Relaxed crystal structures

ZrMoO5 (I4/mmm), relaxed in r2SCAN+rVV10:
{"group": "I4/mmm", "cell": {"a": 5.151, "c": 14.87}, "sites": [["Zr", "4c", 0, 0.5, 0], ["Mo", "4e", 0, 0, 0.1325], ["O", "4e", 0, 0, 0.2458], ["O", "16m", 0.2412, 0.2412, 0.0842]]}

ZrMoO5 (C2221), relaxed in r2SCAN+rVV10:
{"group": "C222_1", "cell": {"a": 8.615, "b": 11.004, "c": 3.982}, "sites": [["Zr", "4a", 0.1658, 0, 0], ["O", "4a", 0.8953, 0, 0], ["Mo", "4b", 0, 0.2935, 0.25], ["O", "8c", 0.1068, 0.1952, 0.9937], ["O", "8c", 0.1275, 0.3884, 0.4815]]}

ZrMoO5 (P212121), relaxed in r2SCAN+rVV10:
{"group": "P2_12_12_1", "cell": {"a": 6.817, "b": 13.459, "c": 3.978}, "sites": [["Zr", "4a", 0.3749, 0.0817, 0.3105], ["O", "4a", 0.166, 0.9544, 0.3209], ["Mo", "4a", 0.8863, 0.1508, 0.1258], ["O", "4a", 0.095, 0.1536, 0.3856], ["O", "4a", 0.917, 0.0479, 0.8619], ["O", "4a", 0.665, 0.1386, 0.3636], ["O", "4a", 0.8803, 0.2648, 0.9085]]}

ZrMoO5 (P21/c), relaxed in r2SCAN+rVV10:
{"group": "P2_1/c", "cell": {"a": 12.725, "b": 5.014, "c": 5.361, "beta": 98.52}, "sites": [["Zr", "4e", 0.9078, 0.039, 0.2075], ["Mo", "4e", 0.6773, 0.495, 0.3606], ["O", "4e", 0.978, 0.7559, 0.4722], ["O", "4e", 0.8296, 0.3378, 0.3476], ["O", "4e", 0.7578, 0.8184, 0.1313], ["O", "4e", 0.6449, 0.212, 0.5413], ["O", "4e", 0.5688, 0.6876, 0.3066]]}

ZrMoO5 (P21/c), relaxed in r2SCAN+rVV10:
{"group": "P2_1/c", "cell": {"a": 3.946, "b": 8.906, "c": 10.236, "beta": 89.03}, "sites": [["Zr", "4e", -0.0018, 0.5108, 0.184], ["Mo", "4e", 0.0949, 0.1694, 0.961], ["O", "4e", 0.4985, 0.54, 0.1736], ["O", "4e", 0.5268, 0.1596, 0.9653], ["O", "4e", 0.0082, 0.3577, 0.017], ["O", "4e", 0.0228, 0.2073, 0.7871], ["O", "4e", -0.0018, 0.0475, 0.1108]]}

ZrMoO5 (Pnma), relaxed in r2SCAN+rVV10:
{"group": "Pnma", "cell": {"a": 12.529, "b": 5.835, "c": 7.362}, "sites": [["Zr", "4c", 0.0548, 0.25, 0.3537], ["Mo", "4c", 0.3458, 0.25, 0.5314], ["O", "4b", 0, 0, 0.5], ["O", "8d", 0.1255, 0.5033, 0.1579], ["O", "4c", 0.2086, 0.25, 0.4728], ["O", "4c", 0.9239, 0.25, 0.1688]]}

ZrMoO5 (P4/n), relaxed in r2SCAN+rVV10:
{"group": "P4/n", "origin": 2, "cell": {"a": 7.061, "c": 4.037}, "sites": [["Zr", "2c", 0.25, 0.25, 0.7797], ["Mo", "2b", 0.25, 0.75, 0.5], ["O", "2c", 0.25, 0.25, 0.2603], ["O", "8g", 0.2976, 0.5492, 0.7463]]}

ZrMoO5 (P-1), relaxed in r2SCAN+rVV10:
{"group": "P-1", "cell": {"a": 8.671, "b": 7.773, "c": 8.015, "alpha": 60.03, "beta": 91.57, "gamma": 60.32}, "sites": [["Zr", "2i", 0.1642, -0.0019, 0.8789], ["Zr", "2i", 0.1624, -0.0211, 0.3912], ["Mo", "2i", 0.8407, 0.5031, 0.8797], ["Mo", "2i", 0.5991, 0.6967, 0.3312], ["O", "2i", 0.0934, 0.9817, 0.1398], ["O", "2i", 0.1126, -0.0281, 0.6387], ["O", "2i", 0.9585, 0.38, 0.1446], ["O", "2i", 0.9681, 0.3798, 0.7526], ["O", "2i", 0.697, 0.3972, 0.9311], ["O", "2i", 0.6933, 0.8274, 0.7118], ["O", "2i", 0.7721, 0.3914, 0.4297], ["O", "2i", 0.7112, 0.8413, 0.3104], ["O", "2i", 0.4671, 0.7114, 0.4949], ["O", "2i", 0.4345, 0.8475, 0.0888]]}

ZrMoO5 (P21/c), relaxed in r2SCAN+rVV10:
{"group": "P2_1/c", "cell": {"a": 7.958, "b": 11.218, "c": 8.58, "beta": 93.87}, "sites": [["Zr", "4e", 0.8834, 0.9988, 0.1694], ["Zr", "4e", 0.3832, 0.9903, 0.1564], ["Mo", "4e", 0.1288, 0.2432, 0.0771], ["Mo", "4e", 0.6582, 0.3414, 0.9591], ["O", "4e", 0.1261, 0.9928, 0.0948], ["O", "4e", 0.6355, 0.993, 0.0974], ["O", "4e", 0.3202, 0.1799, 0.1569], ["O", "4e", 0.9304, 0.1859, 0.1213], ["O", "4e", 0.1299, 0.2002, 0.8772], ["O", "4e", 0.1297, 0.3994, 0.1076], ["O", "4e", 0.6017, 0.1912, 0.9318], ["O", "4e", 0.6838, 0.3786, 0.1606], ["O", "4e", 0.8407, 0.3803, 0.8669], ["O", "4e", 0.4977, 0.4289, 0.8687]]}

ZrMoO5 (P21/c), relaxed in r2SCAN+rVV10:
{"group": "P2_1/n", "cell": {"a": 13.124, "b": 4.858, "c": 5.524, "beta": 104.39}, "sites": [["Zr", "4e", 0.145, 0.2034, 0.2703], ["Mo", "4e", 0.1337, 0.7292, 0.7615], ["O", "4e", 0.9872, 0.0965, 0.2453], ["O", "4e", 0.1127, 0.4406, 0.959], ["O", "4e", 0.1055, 0.5531, 0.4754], ["O", "4e", 0.2037, 0.0308, 0.643], ["O", "4e", 0.2088, 0.8952, 0.1134]]}

ZrMoO5 (P-1), relaxed in r2SCAN+rVV10:
{"group": "P-1", "cell": {"a": 6.75, "b": 4.873, "c": 5.552, "alpha": 88.49, "beta": 103.52, "gamma": 73.22}, "sites": [["Zr", "2i", 0.289, 0.0569, 0.2714], ["Mo", "2i", 0.2706, 0.5877, 0.7707], ["O", "2i", 0.9657, 0.1131, 0.2441], ["O", "2i", 0.2045, 0.3342, 0.953], ["O", "2i", 0.2208, 0.4528, 0.481], ["O", "2i", 0.4152, 0.8552, 0.6382], ["O", "2i", 0.4168, 0.6996, 0.1212]]}

ZrMoO5 (P-1), relaxed in r2SCAN+rVV10:
{"group": "P-1", "cell": {"a": 30.621, "b": 5.16, "c": 5.396, "alpha": 89.57, "beta": 88.13, "gamma": 86.28}, "sites": [["Zr", "2i", 0.9544, 0.9781, 0.8416], ["Zr", "2i", 0.954, 0.5552, 0.3406], ["Zr", "2i", 0.8786, 0.0818, 0.341], ["Zr", "2i", 0.8803, 0.5095, 0.8366], ["Zr", "2i", 0.7919, 0.0372, 0.0118], ["Mo", "2i", 0.7864, 0.5673, 0.5241], ["Mo", "2i", 0.6729, 0.6903, 0.7292], ["Mo", "2i", 0.6755, 0.1667, 0.2321], ["Mo", "2i", 0.5563, 0.7392, 0.6429], ["Mo", "2i", 0.5596, 0.217, 0.1395], ["O", "2i", 0.9889, 0.6804, 0.6593], ["O", "2i", 0.9889, 0.827, 0.159], ["O", "2i", 0.9257, 0.2746, 0.6101], ["O", "2i", 0.9261, 0.2812, 0.11], ["O", "2i", 0.9085, 0.7953, 0.5759], ["O", "2i", 0.9079, 0.7763, 0.0758], ["O", "2i", 0.8489, 0.4062, 0.5], ["O", "2i", 0.8485, 0.2194, 0.0053], ["O", "2i", 0.8184, 0.8963, 0.3402], ["O", "2i", 0.82, 0.7335, 0.8211], ["O", "2i", 0.7753, 0.2947, 0.7131], ["O", "2i", 0.7758, 0.4512, 0.234], ["O", "2i", 0.7358, 0.7604, 0.6254], ["O", "2i", 0.7292, 1.0337, 0.1353], ["O", "2i", 0.6619, 0.9854, 0.8781], ["O", "2i", 0.6597, 0.8901, 0.3895], ["O", "2i", 0.6885, 0.4804, 0.9676], ["O", "2i", 0.6871, 0.376, 0.4684], ["O", "2i", 0.6163, 0.5988, 0.6971], ["O", "2i", 0.616, 0.3095, 0.1756], ["O", "2i", 0.5699, 0.9169, 0.9974], ["O", "2i", 0.5709, 1.0239, 0.4961], ["O", "2i", 0.5447, 0.4182, 0.894], ["O", "2i", 0.5465, 0.5426, 0.3954], ["O", "2i", 0.4997, 0.8419, 0.7425]]}

ZrMoO5 (P-1), relaxed in r2SCAN+rVV10:
{"group": "P-1", "cell": {"a": 31.386, "b": 5.139, "c": 5.33, "alpha": 90.96, "beta": 84.91, "gamma": 86.62}, "sites": [["Zr", "2i", 0.9629, 0.0503, 0.2628], ["Zr", "2i", 0.9631, 0.4734, 0.766], ["Zr", "2i", 0.8719, 0.0169, 0.9739], ["Zr", "2i", 0.8746, 0.5869, 0.4775], ["Zr", "2i", 0.8035, 0.1541, 0.5091], ["Mo", "2i", 0.7867, 0.5976, 0.9733], ["Mo", "2i", 0.6719, 0.6827, 0.1597], ["Mo", "2i", 0.6854, 0.1559, 0.6478], ["Mo", "2i", 0.5525, 0.7556, 0.1564], ["Mo", "2i", 0.5666, 0.2325, 0.6432], ["O", "2i", 0.9916, 0.7582, 0.4864], ["O", "2i", 0.9925, 0.7484, 0.986], ["O", "2i", 0.9292, 0.3461, 0.4632], ["O", "2i", 0.9285, 0.2075, 0.9598], ["O", "2i", 0.9077, 0.7227, 0.7745], ["O", "2i", 0.9075, 0.845, 0.2695], ["O", "2i", 0.8437, 0.3311, 0.7737], ["O", "2i", 0.8525, 0.2746, 0.2876], ["O", "2i", 0.8268, 0.8484, 0.7176], ["O", "2i", 0.824, 0.7879, 0.1971], ["O", "2i", 0.7778, 0.322, 0.1527], ["O", "2i", 0.7722, 0.4928, 0.6647], ["O", "2i", 0.7386, 0.7812, 0.061], ["O", "2i", 0.7386, 0.043, 0.5577], ["O", "2i", 0.6656, 0.9871, 0.3262], ["O", "2i", 0.6672, 0.893, 0.8248], ["O", "2i", 0.6899, 0.4718, 0.3869], ["O", "2i", 0.6909, 0.3897, 0.8864], ["O", "2i", 0.6184, 0.6079, 0.1527], ["O", "2i", 0.62, 0.3083, 0.6518], ["O", "2i", 0.5724, 0.9268, 0.4801], ["O", "2i", 0.5696, 0.0248, 0.9831], ["O", "2i", 0.549, 0.4384, 0.4107], ["O", "2i", 0.5472, 0.5276, 0.9127], ["O", "2i", 0.499, 0.8486, 0.2535]]}

ZrMoO5 (P-1), relaxed in r2SCAN+rVV10:
{"group": "P-1", "cell": {"a": 7.494, "b": 6.902, "c": 7.67, "alpha": 90.3, "beta": 87.78, "gamma": 105.76}, "sites": [["Zr", "2i", 0.1617, 0.1402, 0.6262], ["Zr", "2i", 0.2253, 0.2137, 0.1276], ["Mo", "2i", 0.8412, 0.3205, 0.8958], ["Mo", "2i", 0.618, 0.2946, 0.4214], ["O", "2i", 0.1801, 0.1459, 0.8803], ["O", "2i", 0.0995, 0.0815, 0.3531], ["O", "2i", 0.9814, 0.3342, 0.0877], ["O", "2i", 0.9672, 0.328, 0.6977], ["O", "2i", 0.7034, 0.072, 0.8999], ["O", "2i", 0.6787, 0.4687, 0.8888], ["O", "2i", 0.7843, 0.1624, 0.393], ["O", "2i", 0.7174, 0.553, 0.4735], ["O", "2i", 0.4622, 0.1793, 0.5925], ["O", "2i", 0.4983, 0.2793, 0.225]]}

ZrMoO5 (P-1), relaxed in r2SCAN+rVV10:
{"group": "P-1", "cell": {"a": 30.98, "b": 5.155, "c": 5.397, "alpha": 89.65, "beta": 84.37, "gamma": 86.18}, "sites": [["Zr", "2i", 0.9546, 0.9788, 0.8589], ["Zr", "2i", 0.9544, 0.5556, 0.3576], ["Zr", "2i", 0.8799, 0.0839, 0.386], ["Zr", "2i", 0.8806, 0.5117, 0.8797], ["Zr", "2i", 0.7933, 0.0417, 0.0974], ["Mo", "2i", 0.7874, 0.567, 0.6025], ["Mo", "2i", 0.6716, 0.6901, 0.643], ["Mo", "2i", 0.6754, 0.1667, 0.1401], ["Mo", "2i", 0.5556, 0.7427, 0.8141], ["Mo", "2i", 0.5597, 0.2198, 0.3155], ["O", "2i", 0.989, 0.6812, 0.6628], ["O", "2i", 0.989, 0.8268, 0.1627], ["O", "2i", 0.9263, 0.2764, 0.6388], ["O", "2i", 0.9267, 0.2813, 0.1383], ["O", "2i", 0.9091, 0.7969, 0.6102], ["O", "2i", 0.9085, 0.7763, 0.1094], ["O", "2i", 0.8503, 0.4071, 0.5547], ["O", "2i", 0.8501, 0.2177, 0.0584], ["O", "2i", 0.8196, 0.8964, 0.4078], ["O", "2i", 0.8196, 0.7353, 0.8871], ["O", "2i", 0.7768, 0.2988, 0.799], ["O", "2i", 0.7787, 0.4375, 0.3163], ["O", "2i", 0.7353, 0.7546, 0.6805], ["O", "2i", 0.7289, 0.04, 0.2032], ["O", "2i", 0.6607, 0.9891, 0.5027], ["O", "2i", 0.6605, 0.8915, -0.0084], ["O", "2i", 0.6859, 0.4849, 0.391], ["O", "2i", 0.6869, 0.3789, 0.894], ["O", "2i", 0.6156, 0.6005, 0.7225], ["O", "2i", 0.6155, 0.3088, 0.2323], ["O", "2i", 0.5701, 0.9168, 0.4508], ["O", "2i", 0.57, 0.0243, 0.9513], ["O", "2i", 0.5451, 0.4186, 0.5712], ["O", "2i", 0.5457, 0.5413, 0.0687], ["O", "2i", 0.4997, 0.8433, 0.7533]]}

ZrMoO5 (P21/c), relaxed in r2SCAN+rVV10:
{"group": "P2_1/c", "cell": {"a": 7.524, "b": 5.312, "c": 11.11, "beta": 126.79}, "sites": [["Zr", "4e", 0.0776, 0.0272, 0.1888], ["Mo", "4e", 0.2577, 0.5447, 0.0406], ["O", "4e", 0.1695, 0.2216, 0.403], ["O", "4e", 0.1701, 0.1098, 0.6406], ["O", "4e", 0.1752, 0.634, 0.5647], ["O", "4e", 0.1783, 0.735, 0.8579], ["O", "4e", 0.4572, 0.0404, 0.3431]]}

ZrMoO5 (P21/c), relaxed in r2SCAN:
{"group": "P2_1/c", "cell": {"a": 7.569, "b": 5.323, "c": 11.153, "beta": 126.76}, "sites": [["Zr", "4e", 0.0779, 0.0269, 0.1888], ["Mo", "4e", 0.2582, 0.5437, 0.0408], ["O", "4e", 0.1683, 0.2212, 0.4027], ["O", "4e", 0.1737, 0.1124, 0.6411], ["O", "4e", 0.174, 0.6364, 0.5647], ["O", "4e", 0.1749, 0.7338, 0.8573], ["O", "4e", 0.4583, 0.0393, 0.3448]]}
